Relaxed structures: amorphous SiO2/HfO2 with an oxide layer of 75% Ra and 25% Ce

Each slab has the added oxide between SiO2 below and HfO2 above. Learned potentials melted, quenched and relaxed it. DFT then relaxed only its middle, for up to 12 steps.

A slab (Ce2Hf24O106Ra6Si24), relaxed in r2SCAN:
162
Lattice="10.5 0 0 0 10.5 0 0 0 30" pbc="T T F"
O 0.076 7.246 5.162
O 2.615 6.814 5.338
O 3.907 4.44 5.742
O 7.717 6.801 5.691
O 5.443 2.107 5.829
O 1.752 9.341 5.804
O 6.523 4.466 5.88
Si 1.427 7.761 5.914
O 3.986 0.092 5.988
O 5.176 6.732 5.98
Si 9.23 7.217 6.091
Si 3.738 6.014 6.17
O 6.92 10.473 6.174
Si 5.208 3.607 6.306
O 9.103 8.836 6.277
Si 6.545 5.991 6.447
Si 5.449 0.635 6.508
Si 2.524 10.424 6.736
Si 8.323 10.082 6.945
O 1.488 1.186 6.962
O 9.348 0.839 7.147
O 9.539 5.99 7.135
O 10.342 3.313 7.176
O 1.266 7.563 7.53
Si 0.108 1.765 7.656
O 3.376 6.123 7.755
O 5.057 3.62 7.922
Si 10.142 4.735 7.956
O 5.37 0.556 8.127
O 6.45 5.825 8.098
O 2.964 9.984 8.254
O 7.96 9.428 8.371
Si 2.001 6.512 8.526
O 1.083 5.178 8.566
O 8.96 4.42 8.931
Si 5.653 4.68 8.985
Si 4.172 0.146 9.133
O 0.667 1.979 9.166
O 3.224 1.29 9.925
O 4.414 5.097 9.942
O 2.265 7.186 9.928
O 6.731 3.963 9.99
Si 8.208 9.136 10.032
Si 1.842 2.052 10.292
Si 8.331 3.934 10.295
O 4.774 9.881 10.372
O 9.405 10.248 10.382
O 8.921 2.434 10.522
O 8.412 7.542 10.477
O 2.404 3.477 10.82
O 7.071 9.447 11.145
Si 9.687 1.149 11.171
Si 3.603 4.534 11.227
O 8.862 5.041 11.346
O 0.844 1.324 11.445
Si 2.135 7.122 11.542
Si 5.761 10.273 11.623
O 6.373 1.3 11.718
Si 8.194 6.469 11.777
O 0.579 7.082 11.941
O 2.847 5.727 12.006
O 6.677 5.947 12.224
O 2.781 8.397 12.221
O 4.715 3.965 12.26
O 8.925 1.196 12.627
Si 7.352 1.814 12.912
O 7.253 3.424 12.874
Si 6.085 4.604 12.992
O 4.929 10.08 12.955
Ce 2.617 10.412 12.999
O 8.886 7.051 13.121
Si 10.415 7.664 13.326
O 10.293 9.294 13.318
O 2.854 1.816 13.821
O 7.239 1.1 14.343
O 5.614 4.717 14.504
Hf 8.928 10.301 14.512
O 0.741 7.191 14.627
O 4.598 7.582 14.707
O 2.505 9.607 14.826
Ce 3.519 3.548 14.976
Hf 2.841 7.561 15.307
O 7.931 8.989 15.46
Ra 5.446 9.965 15.694
O 9.961 0.544 15.886
O 4.798 2.37 16.119
O 3.015 5.63 16.077
O 1.858 3.395 16.328
Ra 5.739 6.117 16.797
Ra 1.963 0.707 16.953
O 3.372 8.288 17.053
Ra 9.634 7.847 17.248
Ra 9.247 2.604 17.424
Hf 2.189 4.81 17.822
Hf 5.476 2.419 18.102
O 6.884 3.912 18.078
O 3.894 3.812 18.367
O 4.121 0.962 18.457
O 7.072 1.104 18.475
O 1.062 6.41 18.454
O 1.155 9.247 18.458
O 7.716 6.324 18.715
O 0.764 3.789 18.937
Hf 2.82 8.002 19.006
O 3.638 6.104 19.061
O 0.296 1.15 19.31
O 4.12 9.19 19.776
Hf 7.523 4.755 19.885
O 9.665 8.06 19.991
O 8.591 2.972 20.135
O 5.504 2.625 20.194
Hf 0.38 9.699 20.249
Hf 3.973 0.707 20.401
Hf 3.935 4.417 20.364
Hf 0.386 6.482 20.45
Ra 6.749 8.167 20.44
Hf 7.454 1.369 20.46
Hf 0.842 2.565 20.501
O 2.806 2.622 20.485
O 1.652 8.043 20.687
O 5.774 5.251 20.872
O 8.983 0.08 20.952
O 2.064 0.205 21.03
O 5.838 0.161 21.049
O 2.082 5.153 21.002
O 9.207 5.408 20.961
O 0.42 1.476 22.641
O 3.911 1.476 22.641
O 7.417 1.472 22.639
O 0.423 6.724 22.622
O 3.906 6.724 22.623
O 7.417 6.718 22.62
O 0.419 4.194 22.834
O 3.918 4.195 22.834
O 7.418 4.189 22.825
O 0.421 9.448 22.824
O 3.917 9.449 22.824
O 7.419 9.444 22.817
Hf 2.169 0.068 23.121
Hf 5.669 0.062 23.116
Hf 9.17 0.061 23.117
Hf 2.168 5.312 23.112
Hf 5.669 5.306 23.108
Hf 9.168 5.305 23.108
Hf 0.418 2.725 24.228
Hf 3.918 2.725 24.227
Hf 7.418 2.723 24.224
Hf 0.42 7.972 24.208
Hf 3.917 7.973 24.209
Hf 7.419 7.97 24.203
O 2.167 1.429 24.604
O 5.669 1.427 24.594
O 9.168 1.424 24.596
O 2.168 3.874 24.647
O 5.672 3.871 24.646
O 9.165 3.87 24.645
O 2.167 6.679 24.587
O 5.667 6.677 24.574
O 9.17 6.674 24.576
O 2.169 9.122 24.64
O 5.671 9.117 24.635
O 9.167 9.115 24.634

A slab (Ce2Hf24O106Ra6Si24), relaxed in r2SCAN:
162
Lattice="10.5 0 0 0 10.5 0 0 0 30" pbc="T T F"
O 3.287 2.171 5.24
O 3.533 9.895 5.184
O 1.272 0.677 5.273
O 3.229 7.18 5.533
O 9.991 2.781 5.627
Si 2.821 0.724 5.787
O 2.45 4.68 5.75
O 5.011 3.895 5.927
O 9.232 0.253 5.976
Si 0.002 1.269 6.034
O 7.404 2.807 6.083
Si 3.462 3.5 6.146
Si 3.416 8.642 6.214
Si 2.376 6.126 6.444
Si 8.826 3.444 6.554
O 0.836 6.633 6.606
O 8.62 5.064 6.653
Si 6.089 3.212 6.931
O 1.993 8.897 7.01
O 4.726 8.61 7.147
O 7.237 9.408 7.101
O 6.768 6.92 7.347
Si 8.752 9.887 7.275
O 3.221 0.674 7.393
O 9.786 8.64 7.448
Si 0.744 7.982 7.537
O 0.48 1.343 7.593
O 3.233 3.182 7.746
O 5.498 1.942 7.753
Si 7.53 5.58 7.769
Si 6.188 8.374 7.765
O 6.457 4.384 7.982
O 3.021 6.167 7.959
O 9.069 2.975 8.096
Si 3.953 1.817 8.295
O 8.807 0.345 8.595
Si 9.789 1.639 8.653
O 0.798 7.396 9.052
O 8.22 5.75 9.217
O 6.535 8.763 9.341
Si 3.7 6.041 9.39
O 4.873 7.101 9.488
O 4.289 4.592 9.693
O 3.896 1.952 9.906
O 10.01 1.88 10.224
Si 1.106 6.796 10.503
Si 5.836 7.923 10.531
O 2.715 6.524 10.589
Si 4.149 3.358 10.753
O 0.561 5.29 10.921
Ce 7.5 4.768 11.006
O 6.559 6.79 11.419
O 0.709 7.959 11.517
O 5.045 8.916 11.528
O 0.956 0.217 11.566
O 5.513 3.419 11.586
O 2.827 3.797 11.603
Si 10.417 1.47 11.763
Si 1.311 4.26 12.004
O 0.525 2.899 12.249
Si 1.163 9.281 12.347
O 2.739 9.143 12.683
O 8.031 4.314 12.753
O 9.318 1.077 12.884
Si 4.356 9.431 12.931
Ra 4.309 6.194 13.114
O 4.522 0.493 13.255
O 1.445 5.151 13.34
O 0.255 9.292 13.645
Ra 6.572 2.174 13.958
O 4.783 8.539 14.188
Hf 9.982 0.262 14.734
O 3.824 2.838 14.729
O 1.055 1.354 14.904
Si 1.318 5.506 14.941
O 5.497 4.86 15.027
O 1.233 7.132 14.982
Ce 3.055 0.775 15.064
O 2.874 5.224 15.47
Si 4.155 4.17 15.61
O 8.374 0.835 15.727
O 0.205 4.791 15.795
Si 1.061 8.265 16.145
O 10.122 9.1 16.141
O 2.295 9.293 16.12
Ra 8.04 5.091 16.459
O 4.363 0.81 16.675
O 6.879 2.664 16.925
O 7.611 7.756 16.942
Ra 4.901 8.566 17.058
O 4.237 3.858 17.181
O 0.763 7.446 17.562
O 0.01 1.264 17.749
Hf 8.34 1.285 17.705
Hf 5.218 2.233 17.938
Hf 9.184 8.217 17.884
Ra 1.656 4.439 18.186
O 6.489 0.608 18.471
O 3.119 6.638 18.777
O 9.034 6.458 18.907
O 2.908 2.065 18.977
O 8.603 2.763 18.983
O 8.511 9.826 19.006
Hf 1.322 0.732 19.097
O 2.852 9.63 19.109
O 0.39 9.403 19.228
Hf 1.826 7.878 19.511
O 5.305 3.226 19.681
O 5.425 8.713 20.031
Hf 6.788 10.146 20.239
O 0.014 4.369 20.478
Ra 5.096 5.939 20.515
O 0.051 1.113 20.605
Hf 3.832 2.539 20.807
Hf 9.27 2.789 20.8
Hf 9.43 5.985 20.794
O 5.251 0.756 20.899
O 0.179 7.615 20.889
Hf 9.686 9.562 20.899
Hf 3.877 9.732 20.871
O 2.994 4.247 21.244
O 8.054 8.331 21.193
O 2.653 0.845 21.307
O 8.126 0.793 21.318
O 8.058 4.484 21.332
O 2.842 8.02 21.286
O 4.039 2.668 22.954
O 9.291 2.662 22.97
O 4.04 6.169 22.95
O 9.291 6.165 22.971
O 4.038 9.671 22.953
O 9.29 9.661 22.968
O 1.511 6.167 23.147
O 1.511 9.665 23.149
O 1.513 2.668 23.152
O 6.765 2.671 23.159
O 6.767 6.172 23.159
O 6.763 9.674 23.16
Hf 2.631 0.917 23.435
Hf 2.63 4.42 23.434
Hf 2.629 7.917 23.432
Hf 7.881 0.92 23.454
Hf 7.882 4.42 23.455
Hf 7.881 7.923 23.453
Hf 0.051 2.664 24.549
Hf 5.292 2.671 24.542
Hf 0.049 6.165 24.549
Hf 5.292 6.172 24.539
Hf 0.049 9.663 24.547
Hf 5.29 9.673 24.542
O 4 0.924 24.91
O 9.259 0.914 24.923
O 3.999 4.425 24.909
O 9.254 4.413 24.927
O 3.999 7.922 24.906
O 9.254 7.921 24.926
O 1.201 0.914 24.966
O 6.442 0.924 24.977
O 1.197 4.419 24.967
O 6.439 4.422 24.971
O 1.198 7.912 24.967
O 6.439 7.924 24.973

A slab (Ce2Hf24O106Ra6Si24), relaxed in r2SCAN:
162
Lattice="10.5 0 0 0 10.5 0 0 0 30" pbc="T T F"
O 6.418 1.572 5.32
O 6.151 4.342 5.346
O 4.098 6.416 5.322
O 1.29 6.825 5.366
O 8.534 3.008 5.493
O 9.166 7.465 5.466
O 7.341 9.453 5.627
O 0.769 2.7 5.892
Si 6.956 3.012 5.89
O 6.619 6.899 5.898
O 4.811 10.078 5.885
O 10.021 4.987 5.955
Si 5.498 5.743 5.954
Si 6.309 0.128 6.08
Si 10.364 6.546 6.096
Si 2.75 7.057 6.06
Si 7.791 7.989 6.18
Si 9.867 3.431 6.301
O 2.774 8.665 6.291
O 2.642 0.963 6.35
Si 3.431 10.082 6.714
Si 2.055 2.389 6.848
O 3.116 3.634 6.869
O 6.863 2.955 7.523
O 5.06 5.32 7.46
O 2.64 6.227 7.454
O 6.517 0.387 7.665
O 10.346 6.828 7.707
Si 3.524 4.917 7.813
O 8.091 8.083 7.788
O 9.66 3.035 7.876
O 3.594 10.123 8.321
O 1.585 2.335 8.407
Si 6.589 1.735 8.55
Si 9.029 7.041 8.627
O 8.13 5.674 8.801
O 5.046 2.128 9.035
Si 0.1 2.469 9.062
O 3.489 4.425 9.328
O 10.274 0.941 9.573
O 7.469 1.688 9.902
Si 4.597 3.394 9.915
O 1.801 9.546 9.947
Si 3.431 9.615 9.856
O 9.496 7.683 10.018
Si 7.131 5.426 10.08
O 10.428 3.588 10.227
O 5.934 4.307 10.174
O 6.467 6.87 10.34
O 4.187 8.243 10.297
Si 0.754 0.112 10.582
O 3.915 0.248 10.926
O 8.185 4.909 11.202
O 1.569 1.303 11.329
O 3.802 2.868 11.25
Si 5.274 7.476 11.296
Si 9.443 3.931 11.476
Si 9.925 8.1 11.509
Si 7.506 1.677 11.574
O 10.428 9.659 11.604
Si 3.152 1.416 11.774
O 7.699 0.127 12.01
O 8.9 2.484 11.989
O 0.608 7.123 12.033
O 4.742 6.258 12.191
O 5.985 8.645 12.203
O 6.271 2.385 12.289
O 8.604 8.114 12.456
O 10.3 4.665 12.634
Si 7.41 9.217 12.766
Ce 5.011 4.191 13.106
Si 0.787 5.919 13.184
O 3.17 1.359 13.338
O 2.183 5.229 13.541
O 6.583 4.833 14.288
O 7.328 9.371 14.348
Ra 0.502 2.803 14.518
O 0.14 6.623 14.483
O 4.842 3.017 14.845
Ce 1.076 8.895 14.832
Ra 4.832 0.07 14.867
O 3.022 8.645 14.86
O 0.461 0.272 15.449
O 8.414 2.667 15.413
Ra 8.128 6.664 15.623
Hf 6.636 3.313 15.799
Ra 3.009 6.153 16.164
Ra 8.421 0.098 16.52
O 0.946 8.074 16.776
O 1.217 4.335 16.888
O 6.233 1.644 16.992
O 6.477 4.785 17.119
O 6.842 8.361 17.188
Ra 1.274 1.471 17.915
O 2.517 9.662 18.445
O 9.766 3.251 18.578
Hf 0.544 4.877 18.616
O 4.655 6.62 18.645
O 9.865 6.629 18.626
O 10.147 9.89 18.648
O 4.521 3.077 18.722
Hf 1.012 8.332 18.79
O 1.984 6.437 18.9
Hf 6.107 8.173 18.937
O 5.213 10.091 18.91
Hf 5.97 1.52 18.996
Hf 5.778 4.817 18.972
O 7.861 0.99 19.448
O 7.051 6.238 19.593
O 6.948 3.349 19.742
O 1.842 3.944 19.814
O 7.702 8.617 20.078
O 2.44 1.208 20.218
Hf 3.507 10.02 20.197
Hf 8.854 2.942 20.253
Hf 3.426 6.72 20.328
Hf 8.825 6.751 20.315
Hf 9.08 10.098 20.303
Hf 3.381 2.948 20.416
O 2.276 8.378 20.556
O 9.704 4.856 20.722
O 4.917 1.367 20.812
O 4.529 4.879 20.754
O 4.805 8.238 20.762
O 10.146 8.302 20.788
O 10.01 1.363 20.853
O 3.589 3.083 22.455
O 8.839 3.082 22.458
O 3.589 6.585 22.455
O 8.839 6.583 22.457
O 3.59 10.082 22.455
O 8.839 10.081 22.457
O 0.867 3.08 22.657
O 6.118 3.082 22.653
O 0.867 6.579 22.656
O 6.118 6.581 22.652
O 0.868 10.08 22.654
O 6.117 10.082 22.652
Hf 5.007 1.333 22.939
Hf 10.256 1.328 22.942
Hf 5.006 4.832 22.938
Hf 10.255 4.829 22.943
Hf 5.005 8.332 22.938
Hf 10.255 8.329 22.943
Hf 2.342 3.079 24.042
Hf 7.592 3.08 24.043
Hf 2.343 6.579 24.042
Hf 7.592 6.581 24.043
Hf 2.344 10.078 24.041
Hf 7.591 10.081 24.042
O 3.64 1.331 24.412
O 8.888 1.33 24.415
O 3.638 4.831 24.41
O 8.888 4.832 24.416
O 3.639 8.332 24.413
O 8.888 8.332 24.417
O 1.198 1.328 24.468
O 6.447 1.332 24.464
O 1.197 4.83 24.47
O 6.447 4.833 24.466
O 1.199 8.329 24.467
O 6.447 8.332 24.464

A slab (Ce2Hf24O106Ra6Si24), relaxed in r2SCAN:
162
Lattice="10.5 0 0 0 10.5 0 0 0 30" pbc="T T F"
O 2.559 4.74 5.25
O 5.259 4.156 5.32
O 4.433 6.752 5.264
O 10.474 4.151 5.587
Si 4.066 5.213 5.698
O 2.59 8.597 5.697
O 5.955 1.586 5.804
O 5.133 9.379 5.76
O 7.864 3.404 5.998
O 10.284 9.016 5.975
Si 4.122 8.143 6.103
Si 6.244 3.152 6.184
Si 1.242 4.993 6.202
O 0.971 6.608 6.233
O 7.634 10.082 6.261
Si 6.064 0.06 6.418
Si 1.165 8.214 6.404
Si 9.262 3.897 6.662
Si 8.955 9.348 6.9
O 3.843 5.244 7.297
O 9.126 5.378 7.304
O 8.441 7.936 7.474
O 5.896 3.523 7.73
O 4.256 7.725 7.701
O 1.379 4.453 7.753
O 5.434 0.229 7.918
O 9.848 2.943 7.876
O 1.408 8.662 7.937
O 6.817 6.023 8.078
O 9.446 10.3 8.114
Si 8.358 6.497 8.154
Si 3.867 6.323 8.491
Si 6.134 4.733 8.791
Si 0.545 3.571 8.851
O 2.394 6.581 9.143
O 1.59 2.418 9.226
O 6.641 8.87 9.253
Si 1.525 7.941 9.42
Si 5.48 10.054 9.374
O 4.849 5.515 9.507
Si 10.062 9.838 9.555
O 10.436 8.255 9.747
O 8.61 6.507 9.764
O 4.009 9.77 9.926
O 0.885 0.111 10.046
O 6.921 3.974 10.001
O 0.073 4.337 10.172
Si 1.422 1.539 10.546
Si 7.39 9.464 10.588
O 8.855 10.164 10.594
O 6.296 0.187 10.714
O 2.161 8.384 10.836
O 2.83 1.66 11.316
Si 8.349 6.805 11.348
Si 3.59 8.965 11.322
O 0.291 2.111 11.541
Si 7.319 4.094 11.569
O 7.596 8.251 11.619
Si 10.38 3.687 11.678
O 4.687 7.984 11.84
O 8.79 3.587 11.915
O 7.239 5.701 11.883
O 9.643 6.815 12.243
O 6.337 3.299 12.563
O 3.253 9.992 12.577
Si 3.191 1.1 12.777
O 0.711 4.448 12.781
O 4.688 1.465 13.245
Ra 4.975 6.081 13.535
Ra 9.215 9.605 13.764
O 2.14 1.488 13.922
Si 5.787 2.512 13.911
Hf 0.155 6.075 13.909
O 0.591 8.043 14.269
O 6.578 8.416 14.375
Ce 5.087 9.623 14.559
O 6.775 1.411 14.65
O 5.159 3.614 14.849
O 3.651 8.117 14.792
O 9.211 5.567 14.963
O 1.652 5.957 15.399
Si 2.088 1.166 15.547
O 1.211 10.283 15.703
Hf 1.867 7.874 15.797
O 3.602 0.701 16.007
O 9.313 1.52 16.307
O 1.658 2.414 16.429
O 8.508 9.647 16.518
Hf 7.429 0.966 16.574
O 5.78 10.041 16.732
Ra 10.073 4.098 16.85
Ra 4.109 3.592 17.294
O 0.45 8.153 17.336
O 3.252 8.363 17.416
O 6.923 2.691 17.51
Ce 10.299 10.332 17.456
Hf 3.962 10.245 17.839
Ra 7.009 7.809 17.975
O 2.076 0.315 18.652
O 1.778 6.033 18.717
O 8.411 0.715 18.795
O 4.965 6.115 18.773
O 9.001 6.197 18.816
O 5.192 1.006 18.942
Hf 0.217 7.242 19.229
Hf 3.339 7.256 19.237
Hf 7.475 2.462 19.398
O 9.826 9.073 19.548
O 9.184 3.483 19.599
O 4.385 9.056 19.562
O 4.034 3.722 19.959
O 1.778 8.348 20.16
O 6.986 9.212 20.368
Ra 1.545 3.745 20.472
O 6.836 3.974 20.46
Hf 5.162 5.135 20.59
Hf 8.563 5.247 20.567
Hf 8.634 10.229 20.609
Hf 1.752 10.288 20.581
Hf 5.359 10.444 20.619
O 0.059 0.829 21.043
O 10.356 6.206 21.045
O 3.435 0.751 21.14
O 7.072 1.2 21.074
O 3.62 6.413 21.098
O 6.996 6.372 21.096
O 8.744 5.041 22.75
O 1.741 5.041 22.751
O 5.243 5.041 22.751
O 1.743 10.29 22.752
O 5.241 10.29 22.752
O 8.745 10.29 22.753
O 1.743 2.315 22.945
O 5.243 2.316 22.947
O 8.74 2.316 22.944
O 1.742 7.567 22.943
O 5.243 7.567 22.946
O 8.742 7.566 22.944
Hf 3.492 1.201 23.235
Hf 6.991 1.201 23.236
Hf 10.491 1.201 23.234
Hf 3.492 6.452 23.233
Hf 6.992 6.452 23.234
Hf 10.491 6.451 23.233
Hf 1.743 3.787 24.334
Hf 5.243 3.788 24.334
Hf 8.742 3.788 24.334
Hf 1.743 9.037 24.335
Hf 5.243 9.037 24.336
Hf 8.744 9.037 24.336
O 3.491 5.081 24.707
O 6.994 5.081 24.707
O 10.491 5.081 24.707
O 3.492 10.331 24.71
O 6.992 10.33 24.709
O 10.493 10.332 24.71
O 3.492 2.64 24.76
O 6.992 2.639 24.762
O 10.492 2.64 24.757
O 3.491 7.889 24.759
O 6.993 7.889 24.761
O 10.493 7.889 24.759

A slab (Ce2Hf24O106Ra6Si24), relaxed in r2SCAN:
162
Lattice="10.5 0 0 0 10.5 0 0 0 30" pbc="T T F"
O 8.712 0.802 5.276
O 3.571 0.845 5.443
O 0.924 1.578 5.391
O 3.072 6.178 5.432
O 9.361 3.34 5.518
O 2.744 3.464 5.532
O 8.337 8.736 5.717
O 6.132 10.405 5.674
O 0.664 5.128 5.839
Si 9.87 1.815 5.855
O 8.807 6.131 5.927
O 4.128 8.732 5.902
Si 2.43 1.911 5.96
Si 7.721 10.218 6.019
Si 2.249 4.91 6.08
Si 4.583 10.281 6.201
Si 9.651 4.77 6.261
Si 3.612 7.319 6.488
Si 8.448 7.494 6.758
O 4.711 6.505 7.366
O 9.931 1.533 7.459
O 7.008 7.413 7.452
O 2.352 7.602 7.497
O 2.51 1.845 7.587
O 7.852 10.403 7.632
O 2.392 4.998 7.705
O 4.439 0.126 7.804
O 9.295 4.494 7.834
O 9.434 7.773 8.036
O 7.606 2.42 8.128
O 6.715 4.896 8.216
Si 6.062 6.389 8.226
Si 8.604 1.15 8.313
Si 2.115 6.365 8.536
Si 3.667 1.329 8.605
Si 7.96 3.932 8.586
O 4.771 2.489 8.982
O 0.682 6.522 9.24
Si 10.321 7.9 9.353
O 0.748 9.279 9.47
O 5.747 6.934 9.718
O 3.005 0.39 9.764
O 9.002 0.733 9.785
O 3.041 6.741 9.834
O 4.476 4.775 10.066
O 8.164 3.867 10.199
Si 1.587 10.35 10.359
Si 4.613 3.26 10.462
Si 4.466 6.321 10.505
O 9.439 7.804 10.682
O 0.964 1.31 10.771
O 6.998 9.838 11.006
Si 8.25 0.254 11.15
O 3.193 2.849 11.209
O 5.907 3.19 11.461
Si 7.559 3.181 11.546
Si 1.754 2.301 11.784
O 1.911 9.602 11.796
O 7.868 1.66 11.864
O 10.097 5.735 12.036
O 4.412 6.669 12.045
Si 9.094 7.05 12.081
O 9.464 10.186 12.091
O 0.707 3.461 12.189
O 7.607 6.843 12.448
O 8.421 3.874 12.768
Si 9.988 4.346 12.879
Ra 2.041 6.857 12.943
Ra 5.92 8.706 12.891
O 2.146 1.427 13.126
O 9.912 7.907 13.303
Si 2.01 10.296 13.297
Si 9.596 9.535 13.557
O 3.148 9.564 14.112
O 0.582 10.04 14.105
O 10.428 4.59 14.398
O 8.344 9.722 14.498
O 2.083 6.496 15.804
O 7.994 6.392 15.857
Ce 9.996 6.424 15.95
Ra 1.523 3.278 16.392
Ra 7.325 3.983 16.614
Ra 1.836 9.55 16.656
Ra 7.34 8.842 16.751
O 0.21 1.181 17.027
Hf 3.65 6.416 16.986
O 4.62 4.726 17.116
O 9.922 4.711 17.205
O 4.552 8.129 17.174
O 9.991 8.152 17.178
O 5.913 2.846 18.938
O 3.205 6.374 18.892
Ce 10.003 1.187 18.953
O 3.402 2.83 19.044
O 8.564 3.092 18.952
O 0.747 3.152 18.956
O 0.719 9.736 19.029
O 8.571 9.778 18.981
O 5.896 10.017 18.977
O 0.614 6.433 19.056
O 5.74 6.437 19.083
O 8.545 6.447 19.069
O 3.385 10.028 19.061
Hf 4.727 4.563 19.321
Hf 9.942 4.736 19.337
Hf 4.734 8.292 19.345
Hf 9.948 8.127 19.355
Hf 4.71 1.187 19.523
Hf 7.353 2.915 20.575
Hf 2.022 2.961 20.572
Hf 1.978 6.419 20.612
Hf 7.243 6.432 20.582
Hf 2.014 9.914 20.604
Hf 7.355 9.958 20.59
O 0.991 1.196 20.684
O 6.176 4.619 20.75
O 6.184 8.243 20.771
O 6.159 1.194 20.892
O 0.896 4.699 20.893
O 0.907 8.147 20.905
O 8.67 1.186 20.979
O 3.459 4.698 20.952
O 8.683 4.677 21.031
O 3.457 8.143 20.953
O 8.692 8.196 21.045
O 3.47 1.178 21.088
O 2.306 2.922 22.701
O 7.56 2.941 22.7
O 2.311 6.412 22.706
O 7.563 6.44 22.699
O 2.305 9.935 22.71
O 7.558 9.929 22.708
O 4.835 2.932 22.888
O 10.083 2.934 22.902
O 4.836 6.428 22.89
O 10.09 6.434 22.899
O 4.83 9.933 22.904
O 10.084 9.931 22.915
Hf 3.714 1.183 23.19
Hf 8.971 1.184 23.193
Hf 3.715 4.678 23.184
Hf 8.97 4.686 23.186
Hf 3.722 8.177 23.188
Hf 8.97 8.181 23.197
Hf 1.054 2.93 24.289
Hf 6.299 2.936 24.281
Hf 1.054 6.426 24.291
Hf 6.304 6.431 24.281
Hf 1.055 9.929 24.298
Hf 6.302 9.933 24.289
O 2.345 1.183 24.666
O 5.152 1.189 24.713
O 7.59 1.19 24.655
O 10.404 1.184 24.723
O 2.344 4.669 24.661
O 5.149 4.682 24.71
O 7.591 4.69 24.651
O 10.401 4.684 24.718
O 2.346 8.173 24.655
O 5.155 8.179 24.712
O 7.594 8.182 24.664
O 10.406 8.176 24.728

A slab (Ce2Hf24O106Ra6Si24), relaxed in r2SCAN:
162
Lattice="10.5 0 0 0 10.5 0 0 0 30" pbc="T T F"
O 4.519 5.859 5.27
O 6.736 7.377 5.409
O 4.384 8.617 5.372
O 4.951 3.143 5.605
O 8.844 5.83 5.747
O 5.227 0.574 5.807
Si 5.155 7.275 5.793
O 8.979 3.137 5.946
O 2.621 10.382 6.059
O 0.638 4.596 6.204
Si 4.517 4.554 6.261
Si 8.043 7.101 6.344
Si 4.161 9.939 6.278
O 9.036 8.365 6.406
O 8.569 0.456 6.453
O 1.422 2.11 6.514
Si 9.541 4.578 6.463
Si 5.426 1.963 6.622
Si 8.461 1.982 6.968
O 3.075 4.313 6.955
Si 1.598 0.597 7.095
Si 1.624 3.633 7.068
O 6.899 2.22 7.187
Si 9.264 9.726 7.242
O 0.322 10.137 7.287
O 5.689 4.797 7.368
O 5.017 7.252 7.42
O 7.51 6.721 7.842
O 4.37 9.854 7.918
O 4.508 1.939 7.976
O 9.303 4.631 8.097
Si 6.006 6.187 8.14
O 9.339 2.092 8.35
O 2.257 0.732 8.573
O 1.1 3.578 8.621
O 8.564 9.489 8.71
Si 3.866 0.668 8.759
Si 10.008 3.449 8.982
O 5.84 5.93 9.696
O 4.051 0.453 10.345
Si 8.659 9.671 10.35
O 9.812 3.647 10.544
Si 6.601 5.375 11.03
O 7.221 8.986 10.95
O 9.539 8.449 11.094
O 8.945 0.527 11.153
O 6.884 3.85 11.232
O 7.975 6.266 11.233
O 1.392 0.299 11.52
Si 2.983 0.199 11.594
O 1.646 3.224 11.673
Si 8.128 7.81 11.692
Si 0.225 4.004 11.809
O 0.438 5.636 11.957
O 4.137 3.819 12.141
Ra 6.427 1.493 12.167
O 5.617 6.021 12.202
O 3.408 9.32 12.336
O 3.512 1.409 12.562
O 2.969 6.086 12.624
Si 2.904 2.904 12.654
Si 4.348 5.287 12.81
Si 1.44 6.289 13.081
Ce 10.398 0.486 13.207
O 9.996 3.513 13.161
O 8.026 7.748 13.3
O 1.332 7.892 13.277
Si 2.542 8.932 13.671
O 2.44 3.102 14.17
Ce 8.767 5.597 14.175
O 8.713 10.292 14.237
O 1.773 10.173 14.329
O 4.537 5.018 14.383
O 0.981 5.583 14.46
O 5.733 2.483 14.605
O 3.624 8.264 14.706
O 5.906 9.901 14.812
O 6.987 4.749 14.994
O 0.051 1.643 15.095
Hf 0.641 3.537 15.117
Si 5.576 3.975 15.154
Hf 7.722 8.743 15.204
Si 4.974 8.793 15.531
O 8.821 7.075 15.621
O 9.381 4.254 15.725
O 6.014 7.581 15.755
Ra 3.631 1.532 16.232
Ra 8.121 1.714 16.496
O 4.921 3.935 16.634
Ra 3.305 6.018 16.61
O 1.551 3.822 16.843
O 4.349 9.347 16.938
O 8.019 9.56 17.047
Ra 7.761 5.437 17.631
Ra 0.892 9.332 18.186
O 10.018 2.428 18.567
O 2.918 7.675 18.741
Hf 1.025 3.773 18.791
O 5.412 5.491 18.775
O 6.25 7.807 18.818
O 9.355 7.891 18.841
O 2.807 2.523 18.871
O 6.038 2.658 18.864
Hf 4.499 8.972 18.968
Hf 7.749 9.119 19.076
O 2.639 5.04 19.204
O 10.394 5.316 19.253
Hf 4.439 3.892 19.4
O 3.21 10.403 19.363
O 5.943 10.245 19.641
O 8.314 0.472 19.661
O 0.758 0.338 20.334
Hf 6.423 1.538 20.397
Hf 9.734 1.669 20.412
O 7.857 5.58 20.357
Hf 9.564 6.697 20.438
Hf 2.523 1.345 20.492
Hf 6.107 6.456 20.471
Hf 2.803 6.612 20.458
O 4.482 2.4 20.942
O 0.994 2.883 20.855
O 0.998 7.527 20.872
O 4.43 7.926 20.857
O 7.901 8.111 20.949
O 8.005 2.649 21.018
O 4.472 5.219 21.009
O 2.717 1.498 22.604
O 6.209 1.496 22.605
O 9.704 1.496 22.606
O 6.206 6.749 22.583
O 2.713 6.754 22.579
O 9.705 6.751 22.58
O 2.713 4.024 22.789
O 6.209 4.022 22.799
O 9.709 4.021 22.795
O 2.715 9.281 22.777
O 6.218 9.279 22.78
O 9.713 9.279 22.778
Hf 0.962 2.91 23.087
Hf 4.46 2.906 23.091
Hf 7.958 2.908 23.092
Hf 0.964 8.164 23.058
Hf 4.465 8.162 23.059
Hf 7.964 8.161 23.062
Hf 2.716 0.24 24.181
Hf 6.216 0.24 24.184
Hf 9.714 0.24 24.183
Hf 2.712 5.502 24.168
Hf 6.209 5.502 24.175
Hf 9.71 5.502 24.17
O 0.96 6.794 24.529
O 4.458 6.794 24.537
O 7.958 6.795 24.538
O 0.963 1.535 24.556
O 4.462 1.534 24.566
O 7.958 1.536 24.567
O 0.963 4.355 24.604
O 4.457 4.352 24.611
O 7.961 4.355 24.61
O 0.965 9.592 24.596
O 4.467 9.59 24.596
O 7.968 9.591 24.601
